Relaxed structures from a DFT study of interstitial H in a stack of monoclinic HfO2(010) between Mo(110) electrodes with 5.6 more O per nm²

They can include metastable forms and reference structures, such as a clean host or a free molecule. Learned potentials proposed many of the starting structures, and made any amorphous part.

A periodic cell (HHf56Mo75O124), relaxed in r2SCAN:
256
Lattice="10.59 0 0 -1.6816 10.0883 0 -0.1836 -0.7258 30.254" pbc="T T T"
Mo 4.959 2.483 0.047
Mo 7.852 5.644 0.009
Mo 7.547 0.493 0.109
Mo 7.618 3.088 0.09
Mo -0.226 3.843 0.123
Mo -0.074 6.462 0.068
Mo 8.097 8.356 0.08
Mo 0.171 9.124 0.117
Mo 6.16 1.387 2.144
Mo 3.739 3.438 2.138
Mo 3.979 6.125 2.122
Mo 4.212 8.789 2.113
Mo 0.756 0.048 2.169
Mo 3.463 0.722 2.164
Mo 8.943 2.096 2.239
Mo 1.009 2.716 2.172
Mo 6.432 4.107 2.239
Mo 9.12 4.779 2.242
Mo 1.282 5.448 2.218
Mo 6.649 6.783 2.211
Mo -1.194 7.422 2.225
Mo 1.512 8.104 2.204
Mo 6.971 9.495 2.155
Mo 7.401 0.409 4.382
Mo 10.101 1.071 4.395
Mo 2.242 1.752 4.38
Mo 4.934 2.419 4.369
Mo 7.652 3.099 4.384
Mo -0.21 3.77 4.43
Mo 2.504 4.459 4.382
Mo 5.182 5.107 4.4
Mo 7.915 5.78 4.43
Mo 0.039 6.448 4.434
Mo 2.763 7.141 4.398
Mo 5.465 7.798 4.388
Mo 8.183 8.474 4.427
Mo 0.294 9.136 4.416
Mo 3.015 9.812 4.364
Mo 6.195 1.386 6.515
Mo 1.057 2.769 6.54
Mo 0.764 0.036 6.645
Mo 3.49 0.747 6.588
Mo 8.909 2.063 6.604
Mo 3.723 3.442 6.638
Mo 6.398 4.091 6.559
Mo 9.165 4.772 6.623
Mo 6.67 6.78 6.619
Mo 1.517 8.139 6.624
Mo 4.241 8.815 6.606
Mo 6.951 9.45 6.62
Mo 1.267 5.465 6.665
Mo 3.96 6.132 6.658
Mo -1.205 7.426 6.684
Mo 3.052 9.845 8.641
Mo 10.197 1.29 8.669
Mo 5.024 2.373 8.716
Mo 7.586 2.946 8.683
Mo 7.859 5.626 8.729
Mo 0.243 9.19 8.733
Mo 7.39 0.384 8.832
Mo 2.241 1.732 8.78
Mo 2.415 4.301 8.823
Mo 5.277 5.101 8.829
Mo 5.45 7.785 8.838
Mo -0.196 3.895 8.858
Mo 0.074 6.538 8.932
Mo 2.696 7.241 8.882
Mo 7.999 8.432 8.907
O 9.32 0.087 9.984
O 3.558 5.443 10.063
O 9.427 5.403 10.206
O -0.948 8.125 10.257
O -0.243 2.522 10.547
O 2.134 0.244 10.634
O 2.401 2.892 10.552
O 6.532 5.267 10.617
O 4.071 7.9 10.551
O 6.809 7.859 10.59
O 5.009 2.784 10.696
O 7.766 2.938 10.689
O 1.367 7.107 10.661
O 7.014 0.362 10.948
Hf 8.803 1.406 11.527
Hf 3.663 1.46 11.484
Hf 8.07 6.428 11.503
Hf 2.933 6.441 11.73
Hf 0.307 8.664 11.885
Hf 0.978 3.422 11.956
Hf 6.345 3.631 11.973
Hf 5.476 8.73 11.97
O 2.084 9.7 12.487
O 2.625 4.677 12.635
O 7.984 4.801 12.744
O 7.205 9.774 12.692
O -1.164 7.339 12.897
O -0.401 2.232 13.059
O 2.263 2.185 13.055
O 4.898 2.276 13.122
O 6.771 7.294 13.125
O 4.13 7.369 13.104
O 7.558 2.287 13.159
O 1.503 7.342 13.182
O 0.079 4.739 13.323
O 5.313 4.805 13.362
O -0.636 9.741 13.405
O 6.302 -0.317 13.572
Hf 3.68 3.681 14.104
Hf 8.979 3.683 14.103
Hf 8.179 8.689 14.056
Hf 2.872 8.767 14.154
Hf 0.165 6.43 14.519
Hf 0.986 1.356 14.558
Hf 6.269 1.431 14.585
Hf 5.475 6.461 14.566
O 9.864 0.317 15.216
O 4.495 0.395 15.235
O 3.72 5.405 15.234
O 9.043 5.384 15.253
O 2.408 2.788 15.581
O 7.717 2.81 15.638
O -1.037 7.821 15.647
O 6.905 7.848 15.623
O -0.226 2.788 15.673
O 5.049 2.837 15.722
O 4.248 7.841 15.708
O 1.601 7.861 15.655
O 1.086 5.394 16.013
O 6.389 5.388 16.047
O 1.882 0.364 16.095
O 7.183 0.37 16.106
Hf 3.634 1.438 16.737
Hf 8.945 1.381 16.669
Hf 2.822 6.46 16.703
Hf 8.116 6.459 16.687
Hf 1.064 3.673 17.126
Hf 0.231 8.704 17.13
Hf 6.356 3.672 17.164
Hf 5.531 8.708 17.158
O 3.651 -0.32 17.82
O 8.964 -0.34 17.811
O 2.797 4.716 17.807
O 8.094 4.731 17.871
O -0.348 2.23 18.169
O 4.935 2.283 18.219
O -1.202 7.313 18.193
O 4.087 7.333 18.209
O 2.279 2.29 18.276
O 7.597 2.257 18.264
O 1.452 7.317 18.279
O 6.752 7.303 18.299
O 1.029 -0.355 18.69
O 6.313 -0.337 18.683
O 0.142 4.7 18.651
O 5.441 4.733 18.664
Hf 9.031 3.518 19.253
Hf 3.703 3.69 19.317
Hf 2.87 8.733 19.311
Hf 8.167 8.733 19.314
H 8.298 5.737 19.477
Hf 0.211 6.48 19.712
Hf 1.023 1.393 19.751
Hf 6.289 1.412 19.751
Hf 5.414 6.481 19.753
O 8.842 5.465 20.243
O 4.55 0.374 20.419
O 9.848 0.379 20.408
O 3.664 5.433 20.401
O -0.228 2.82 20.838
O 2.427 2.798 20.795
O 7.726 2.807 20.755
O 1.581 7.861 20.779
O 6.868 7.888 20.791
O 5.075 2.819 20.866
O -1.063 7.792 20.882
O 4.215 7.858 20.898
O 0.989 5.419 21.247
O 6.337 5.451 21.248
O 1.906 0.365 21.262
O 7.194 0.384 21.263
Hf 3.648 1.419 21.921
Hf 8.94 1.429 21.921
Hf 2.785 6.485 21.936
Hf 8.039 6.55 21.992
Hf 1.064 3.661 22.341
Hf 6.357 3.697 22.313
Hf 0.224 8.717 22.358
Hf 5.486 8.743 22.358
O 8.154 4.741 22.895
O 3.642 -0.312 23.038
O 8.938 -0.301 23.025
O 2.803 4.728 22.977
O -0.347 2.284 23.363
O 4.93 2.293 23.367
O 7.581 2.317 23.41
O 1.423 7.327 23.425
O 6.72 7.336 23.433
O -1.221 7.374 23.407
O 4.064 7.354 23.424
O 2.293 2.288 23.473
O 6.262 -0.291 23.825
O 0.181 4.729 23.825
O 5.468 4.733 23.823
O 1.038 -0.296 23.862
Hf 3.706 3.683 24.486
Hf 9.013 3.71 24.463
Hf 8.197 8.785 24.516
Hf 2.876 8.773 24.556
Hf 6.275 1.464 24.92
Hf 0.17 6.446 24.93
Hf 1.051 1.415 25.011
Hf 5.449 6.453 24.958
O 8.994 5.447 25.547
O 3.726 5.377 25.614
O 9.967 0.342 25.699
O 4.616 0.376 25.729
O 7.682 2.888 25.879
O 1.597 7.81 25.913
O 6.927 7.878 25.905
O -0.267 2.831 25.981
O 5.078 2.84 26.005
O 2.387 2.889 25.979
O -1.018 7.872 26.089
O 7.307 0.342 26.246
O 4.252 7.788 26.175
O 1.022 5.42 26.448
O 6.394 5.484 26.421
O 2.092 0.373 26.473
Hf 8.871 1.535 27.044
Hf 2.787 6.368 27.14
Hf 8.165 6.519 27.142
Hf 3.68 1.684 27.165
Hf 5.684 8.772 27.387
Hf 6.413 3.755 27.532
Hf 0.309 8.662 27.46
Hf 0.853 3.633 27.615
O 8.088 4.836 28.216
O 7.373 2.184 28.309
O 8.703 -0.083 28.377
O 1.989 7.805 28.429
O -0.477 2.245 28.492
O 2.156 2.35 28.506
O 4.712 3.067 28.497
O 2.145 4.945 28.54
O 6.805 7.394 28.476
O -0.875 7.206 28.624
O 3.942 0.476 28.821
O 4.214 6.072 28.819
O 1.078 -0.262 28.926
O 4.488 8.8 29.028
Mo 9.909 0.383 30.079
Mo 2.096 1.017 30.216
Mo 2.179 3.665 30.244
Mo 5.009 4.46 30.167
Mo 2.474 6.349 30.177
Mo 5.381 7.072 30.18
Mo 2.649 8.998 30.185

A periodic cell (HHf56Mo75O124), relaxed in r2SCAN:
256
Lattice="10.59 0 0 -1.6816 10.0883 0 -0.1836 -0.7258 30.254" pbc="T T T"
Mo 4.957 2.483 0.048
Mo 7.849 5.645 0.012
Mo 7.544 0.492 0.109
Mo 7.616 3.088 0.089
Mo -0.229 3.84 0.122
Mo -0.077 6.461 0.069
Mo 8.094 8.357 0.082
Mo 0.169 9.121 0.115
Mo 6.158 1.386 2.144
Mo 3.735 3.438 2.138
Mo 3.976 6.124 2.122
Mo 4.209 8.789 2.114
Mo 0.755 0.048 2.169
Mo 3.46 0.721 2.164
Mo 8.94 2.095 2.239
Mo 1.006 2.716 2.172
Mo 6.429 4.107 2.239
Mo 9.116 4.777 2.243
Mo 1.278 5.448 2.217
Mo 6.646 6.782 2.212
Mo -1.197 7.421 2.224
Mo 1.51 8.103 2.204
Mo 6.968 9.494 2.155
Mo 7.399 0.408 4.382
Mo 10.099 1.07 4.394
Mo 2.239 1.751 4.38
Mo 4.931 2.418 4.369
Mo 7.649 3.098 4.385
Mo -0.213 3.768 4.43
Mo 2.502 4.459 4.382
Mo 5.179 5.107 4.401
Mo 7.912 5.779 4.429
Mo 0.037 6.447 4.434
Mo 2.759 7.139 4.398
Mo 5.462 7.797 4.388
Mo 8.18 8.473 4.428
Mo 0.291 9.135 4.416
Mo 3.012 9.811 4.364
Mo 6.193 1.384 6.515
Mo 1.054 2.767 6.539
Mo 0.762 0.034 6.645
Mo 3.487 0.745 6.588
Mo 8.907 2.062 6.604
Mo 3.721 3.441 6.638
Mo 6.395 4.09 6.558
Mo 9.163 4.77 6.622
Mo 6.667 6.779 6.621
Mo 1.513 8.139 6.623
Mo 4.238 8.814 6.604
Mo 6.949 9.45 6.619
Mo 1.264 5.464 6.665
Mo 3.958 6.131 6.658
Mo -1.208 7.425 6.684
Mo 3.048 9.845 8.641
Mo 10.196 1.289 8.669
Mo 5.022 2.373 8.715
Mo 7.584 2.944 8.68
Mo 7.856 5.624 8.729
Mo 0.239 9.187 8.735
Mo 7.384 0.381 8.835
Mo 2.238 1.73 8.78
Mo 2.413 4.299 8.822
Mo 5.275 5.098 8.829
Mo 5.447 7.789 8.835
Mo -0.197 3.893 8.858
Mo 0.073 6.536 8.929
Mo 2.695 7.241 8.881
Mo 7.998 8.432 8.906
O 9.319 0.087 9.986
O 3.554 5.446 10.06
O 9.429 5.4 10.203
O -0.961 8.119 10.271
O -0.241 2.522 10.549
O 2.132 0.242 10.635
O 2.402 2.889 10.551
O 6.535 5.273 10.619
O 4.07 7.897 10.556
O 6.808 7.861 10.589
O 5.007 2.798 10.692
O 7.767 2.932 10.687
O 1.361 7.112 10.66
O 7.014 0.36 10.955
Hf 8.807 1.403 11.529
Hf 3.668 1.46 11.478
Hf 8.081 6.441 11.497
Hf 2.929 6.447 11.726
Hf 0.302 8.666 11.889
Hf 0.984 3.422 11.954
Hf 6.352 3.637 11.966
Hf 5.48 8.721 11.968
O 2.084 9.699 12.489
O 2.638 4.676 12.623
O 8.002 4.802 12.728
O 7.206 9.775 12.699
O -1.163 7.343 12.905
O -0.395 2.238 13.059
O 2.267 2.189 13.057
O 4.903 2.273 13.109
O 6.772 7.293 13.13
O 4.13 7.362 13.11
O 7.566 2.293 13.16
O 1.5 7.341 13.182
O 0.093 4.742 13.334
O 5.34 4.795 13.389
O -0.638 9.746 13.411
O 4.623 9.756 13.574
Hf 3.683 3.687 14.097
Hf 8.994 3.7 14.091
Hf 8.178 8.693 14.069
Hf 2.865 8.762 14.155
Hf 0.164 6.439 14.531
Hf 0.988 1.357 14.562
Hf 6.273 1.414 14.558
Hf 5.471 6.465 14.574
O 9.863 0.331 15.229
O 4.497 0.395 15.232
O 3.702 5.42 15.216
O 9.023 5.403 15.242
O 2.419 2.798 15.583
O 7.725 2.822 15.632
O -1.037 7.83 15.65
O 6.899 7.848 15.628
O -0.216 2.8 15.681
O 5.062 2.828 15.693
O 4.241 7.849 15.721
O 1.596 7.865 15.652
O 1.087 5.402 16.032
O 1.89 0.376 16.096
O 7.184 0.402 16.115
O 6.335 5.404 16.113
Hf 3.638 1.447 16.732
Hf 8.968 1.405 16.708
Hf 2.821 6.468 16.715
Hf 8.117 6.463 16.72
Hf 6.417 3.613 17.073
Hf 1.073 3.67 17.127
Hf 0.23 8.704 17.138
Hf 5.536 8.734 17.146
O 3.654 -0.302 17.821
O 8.97 -0.321 17.81
O 2.885 4.713 17.801
O 8.119 4.715 17.812
O -0.347 2.283 18.19
O 4.935 2.347 18.205
O -1.198 7.336 18.181
O 4.1 7.328 18.23
O 2.281 2.299 18.285
O 7.594 2.276 18.277
O 1.453 7.332 18.28
O 6.742 7.342 18.302
O 0.198 4.726 18.644
O 1.022 -0.331 18.675
O 6.31 -0.336 18.684
O 5.609 4.699 18.805
Hf 9.042 3.678 19.3
Hf 2.846 8.744 19.31
Hf 8.182 8.733 19.312
Hf 3.66 3.672 19.359
H 6.162 4.425 19.563
Hf 0.998 1.406 19.751
Hf 6.305 1.412 19.75
Hf 0.17 6.463 19.752
Hf 5.426 6.642 19.802
O 4.542 0.397 20.404
O 9.843 0.382 20.407
O 9.015 5.427 20.39
O 3.724 5.457 20.396
O 2.428 2.811 20.797
O 7.719 2.842 20.76
O 1.583 7.87 20.788
O 6.864 7.903 20.803
O -0.214 2.817 20.86
O 5.08 2.841 20.852
O -1.064 7.858 20.864
O 4.216 7.909 20.919
O 1.077 5.416 21.238
O 6.367 5.428 21.18
O 1.906 0.383 21.264
O 7.198 0.4 21.262
Hf 3.647 1.416 21.927
Hf 8.944 1.452 21.909
Hf 2.794 6.483 21.935
Hf 8.1 6.488 21.897
Hf 6.356 3.698 22.345
Hf 1.063 3.669 22.352
Hf 0.227 8.724 22.351
Hf 5.51 8.765 22.398
O 3.648 -0.302 23.039
O 8.939 -0.276 23.032
O 2.805 4.735 22.995
O 8.091 4.755 22.967
O -0.354 2.291 23.374
O 4.929 2.301 23.367
O 7.575 2.312 23.414
O 1.436 7.337 23.429
O 6.728 7.345 23.43
O -1.209 7.36 23.375
O 4.073 7.364 23.431
O 2.288 2.292 23.473
O 6.259 -0.28 23.837
O 0.159 4.746 23.802
O 5.443 4.75 23.81
O 1.036 -0.301 23.858
Hf 3.701 3.689 24.495
Hf 9.007 3.711 24.47
Hf 8.197 8.76 24.49
Hf 2.875 8.77 24.558
Hf 6.273 1.467 24.933
Hf 0.171 6.452 24.924
Hf 5.462 6.464 24.949
Hf 1.039 1.406 25.009
O 3.736 5.378 25.625
O 9.014 5.441 25.57
O 9.958 0.331 25.689
O 4.61 0.379 25.732
O 7.682 2.886 25.885
O 1.599 7.813 25.918
O 6.932 7.88 25.908
O -0.266 2.825 25.983
O 5.076 2.844 26.008
O 2.382 2.887 25.984
O -1.016 7.872 26.076
O 4.255 7.792 26.173
O 7.299 0.344 26.257
O 1.038 5.413 26.428
O 6.406 5.48 26.408
O 2.087 0.373 26.474
Hf 8.876 1.527 27.043
Hf 2.789 6.369 27.137
Hf 8.167 6.52 27.139
Hf 3.676 1.683 27.165
Hf 5.685 8.769 27.388
Hf 6.415 3.758 27.535
Hf 0.306 8.661 27.456
Hf 0.857 3.632 27.606
O 8.082 4.842 28.224
O 7.377 2.188 28.311
O 8.704 -0.084 28.38
O 1.984 7.806 28.433
O -0.476 2.248 28.49
O 2.155 2.352 28.509
O 4.711 3.066 28.498
O 2.135 4.952 28.541
O 6.803 7.39 28.48
O -0.875 7.206 28.616
O 3.937 0.477 28.824
O 4.211 6.07 28.82
O 1.078 -0.263 28.927
O 4.486 8.798 29.028
Mo 9.908 0.38 30.081
Mo 2.096 1.016 30.215
Mo 2.175 3.666 30.243
Mo 5.004 4.459 30.168
Mo 2.472 6.35 30.176
Mo 5.378 7.072 30.18
Mo 2.646 8.998 30.185

A periodic cell (HHf56Mo75O124), relaxed in r2SCAN:
256
Lattice="10.59 0 0 -1.6816 10.0883 0 -0.1836 -0.7258 30.254" pbc="T T T"
Mo 7.865 5.641 0.005
Mo 8.133 8.345 0.047
Mo 7.566 0.497 0.099
Mo 4.987 2.491 0.051
Mo 7.641 3.088 0.088
Mo -0.203 3.824 0.124
Mo -0.062 6.455 0.073
Mo 0.218 9.097 0.099
Mo 0.781 0.041 2.148
Mo 3.756 3.44 2.134
Mo 3.999 6.124 2.123
Mo 4.231 8.79 2.118
Mo 6.997 9.496 2.144
Mo 3.49 0.724 2.169
Mo 6.185 1.389 2.152
Mo 8.968 2.093 2.239
Mo 1.031 2.718 2.172
Mo 6.455 4.11 2.243
Mo 9.14 4.777 2.243
Mo 1.302 5.448 2.217
Mo 6.669 6.79 2.209
Mo -1.171 7.423 2.218
Mo 1.536 8.102 2.206
Mo 7.425 0.413 4.383
Mo 10.123 1.074 4.394
Mo 2.26 1.753 4.381
Mo 4.958 2.423 4.37
Mo 7.674 3.104 4.386
Mo -0.19 3.772 4.428
Mo 2.523 4.462 4.383
Mo 5.2 5.111 4.401
Mo 7.936 5.785 4.43
Mo 0.057 6.45 4.435
Mo 2.782 7.145 4.403
Mo 5.489 7.802 4.385
Mo 8.206 8.481 4.423
Mo 0.314 9.14 4.413
Mo 3.036 9.815 4.365
Mo 6.216 1.391 6.514
Mo 1.075 2.774 6.542
Mo 0.786 0.043 6.648
Mo 3.511 0.755 6.586
Mo 8.931 2.072 6.608
Mo 3.74 3.446 6.644
Mo 6.417 4.098 6.564
Mo 9.179 4.782 6.627
Mo 6.688 6.784 6.615
Mo 1.539 8.144 6.624
Mo 4.261 8.823 6.612
Mo 6.97 9.452 6.622
Mo 1.284 5.468 6.661
Mo 3.981 6.138 6.657
Mo -1.185 7.436 6.681
Mo 3.08 9.847 8.645
Mo 10.219 1.303 8.677
Mo 5.041 2.371 8.72
Mo 7.592 2.95 8.696
Mo 7.876 5.642 8.739
Mo 0.275 9.201 8.732
Mo 7.426 0.404 8.836
Mo 2.261 1.735 8.792
Mo 2.423 4.32 8.821
Mo 5.29 5.118 8.84
Mo -0.191 3.914 8.864
Mo 0.091 6.553 8.946
Mo 2.714 7.236 8.886
Mo 5.469 7.775 8.854
Mo 8.018 8.441 8.903
O 9.336 0.098 9.98
O 3.561 5.463 10.062
O 9.431 5.429 10.205
O -0.902 8.146 10.209
O -0.239 2.54 10.537
O 2.399 2.917 10.534
O 4.076 7.925 10.52
O 2.149 0.266 10.612
O 6.534 5.269 10.598
O 1.385 7.109 10.642
O 6.814 7.864 10.569
O 5.008 2.787 10.687
O 7.765 2.947 10.684
O 7.028 0.37 10.922
Hf 8.811 1.423 11.547
Hf 3.652 1.489 11.525
Hf 8.053 6.427 11.55
Hf 2.932 6.448 11.757
Hf 0.309 8.685 11.902
Hf 0.977 3.435 11.98
Hf 6.337 3.633 11.995
Hf 5.481 8.749 11.988
O 2.085 9.717 12.476
O 2.626 4.684 12.632
O 8.886 -0.305 12.682
O 7.976 4.799 12.74
O -1.167 7.364 12.865
O -0.4 2.245 13.05
O 2.264 2.194 13.046
O 4.899 2.3 13.114
O 7.559 2.295 13.149
O 6.768 7.303 13.097
O 4.135 7.392 13.086
O 1.501 7.359 13.164
O 0.081 4.754 13.308
O 5.314 4.828 13.344
O -0.629 9.762 13.39
O 6.302 -0.295 13.556
Hf 3.692 3.7 14.144
Hf 8.991 3.69 14.133
Hf 8.183 8.706 14.081
Hf 2.877 8.778 14.177
Hf 0.176 6.439 14.549
Hf 0.992 1.356 14.591
Hf 6.278 1.449 14.605
Hf 5.483 6.478 14.587
O 9.865 0.341 15.218
O 4.503 0.409 15.231
O 3.727 5.43 15.227
O 9.046 5.412 15.23
O 2.415 2.785 15.572
O 7.727 2.834 15.627
O -1.034 7.839 15.63
O 1.601 7.859 15.642
O 6.899 7.868 15.574
O -0.216 2.803 15.667
O 5.055 2.852 15.713
O 4.24 7.864 15.688
O 1.098 5.391 16
O 6.387 5.398 16.039
O 1.891 0.358 16.09
O 7.185 0.416 16.098
Hf 8.951 1.414 16.73
Hf 2.823 6.476 16.738
Hf 8.109 6.476 16.713
Hf 3.633 1.437 16.765
Hf 1.069 3.67 17.144
Hf 6.379 3.679 17.182
Hf 0.227 8.694 17.168
Hf 5.503 8.758 17.16
O 3.648 -0.322 17.826
O 8.954 -0.302 17.816
O 2.825 4.711 17.79
O 8.119 4.744 17.836
O -0.352 2.285 18.191
O 4.935 2.296 18.215
O -1.195 7.303 18.172
O 4.099 7.343 18.205
O 6.705 7.403 18.17
O 2.278 2.287 18.268
O 7.589 2.287 18.282
O 1.458 7.314 18.282
O 0.173 4.732 18.613
O 0.993 -0.357 18.665
O 6.297 -0.313 18.684
O 5.5 4.726 18.685
Hf 3.723 3.712 19.331
Hf 9.039 3.674 19.318
Hf 2.88 8.709 19.328
Hf 8.136 8.665 19.323
Hf 0.995 1.377 19.74
Hf 5.56 6.487 19.75
Hf 6.295 1.432 19.762
H 7.55 6.327 19.841
Hf 0.182 6.43 19.772
O 4.541 0.368 20.418
O 9.833 0.354 20.402
O 3.732 5.438 20.383
O 9.238 5.241 20.596
O 2.44 2.79 20.79
O 7.717 2.838 20.787
O -1.081 7.818 20.823
O 1.572 7.852 20.798
O -0.192 2.76 20.857
O 5.067 2.811 20.876
O 4.209 7.861 20.899
O 6.785 8.075 20.861
O 1.171 5.385 21.21
O 1.897 0.355 21.258
O 7.153 0.426 21.301
O 6.185 5.473 21.418
Hf 8.017 6.431 21.754
Hf 3.637 1.405 21.9
Hf 8.934 1.419 21.89
Hf 2.837 6.464 21.897
Hf 1.072 3.655 22.313
Hf 0.206 8.69 22.328
Hf 6.331 3.679 22.352
Hf 5.482 8.735 22.357
O 3.614 -0.313 23.049
O 2.826 4.72 23.002
O 8.056 4.74 22.971
O 8.904 -0.266 23.057
O -1.23 7.35 23.344
O -0.367 2.274 23.376
O 4.904 2.278 23.388
O 7.564 2.292 23.447
O 1.425 7.322 23.43
O 2.268 2.284 23.484
O 4.06 7.343 23.457
O 6.706 7.351 23.462
O 0.147 4.727 23.786
O 1.009 -0.321 23.851
O 6.23 -0.295 23.862
O 5.45 4.687 23.916
Hf 8.976 3.701 24.425
Hf 8.161 8.728 24.438
Hf 3.683 3.679 24.49
Hf 2.852 8.767 24.525
Hf 6.257 1.45 24.914
Hf 0.139 6.436 24.867
Hf 5.447 6.453 24.929
Hf 0.997 1.388 24.963
O 8.984 5.426 25.562
O 9.937 0.307 25.697
O 3.703 5.363 25.651
O 4.585 0.358 25.76
O 7.673 2.88 25.906
O 1.582 7.804 25.926
O 6.923 7.87 25.927
O -0.281 2.813 25.977
O 5.063 2.817 26.037
O 2.359 2.875 26.014
O -1.039 7.843 26.082
O 4.241 7.772 26.21
O 7.278 0.35 26.293
O 1.006 5.416 26.428
O 2.069 0.365 26.479
O 6.378 5.489 26.454
Hf 8.881 1.519 27.028
Hf 2.764 6.379 27.111
Hf 8.144 6.495 27.108
Hf 3.672 1.659 27.15
Hf 0.277 8.653 27.395
Hf 5.68 8.76 27.366
Hf 0.885 3.608 27.537
Hf 6.414 3.736 27.503
O 8.081 4.833 28.237
O 7.399 2.195 28.339
O 8.702 -0.088 28.407
O -0.451 2.248 28.483
O 2.164 2.349 28.534
O 4.726 3.062 28.523
O 2.13 4.949 28.534
O 6.801 7.389 28.505
O 1.934 7.812 28.475
O -0.902 7.209 28.672
O 4.205 6.072 28.842
O 1.118 -0.28 28.933
O 3.938 0.49 28.862
O 4.499 8.791 29.041
Mo 9.932 0.381 30.073
Mo 2.135 1.003 30.202
Mo 2.177 3.671 30.225
Mo 5.015 4.472 30.175
Mo 2.491 6.343 30.163
Mo 5.395 7.074 30.173
Mo 2.678 9.005 30.197
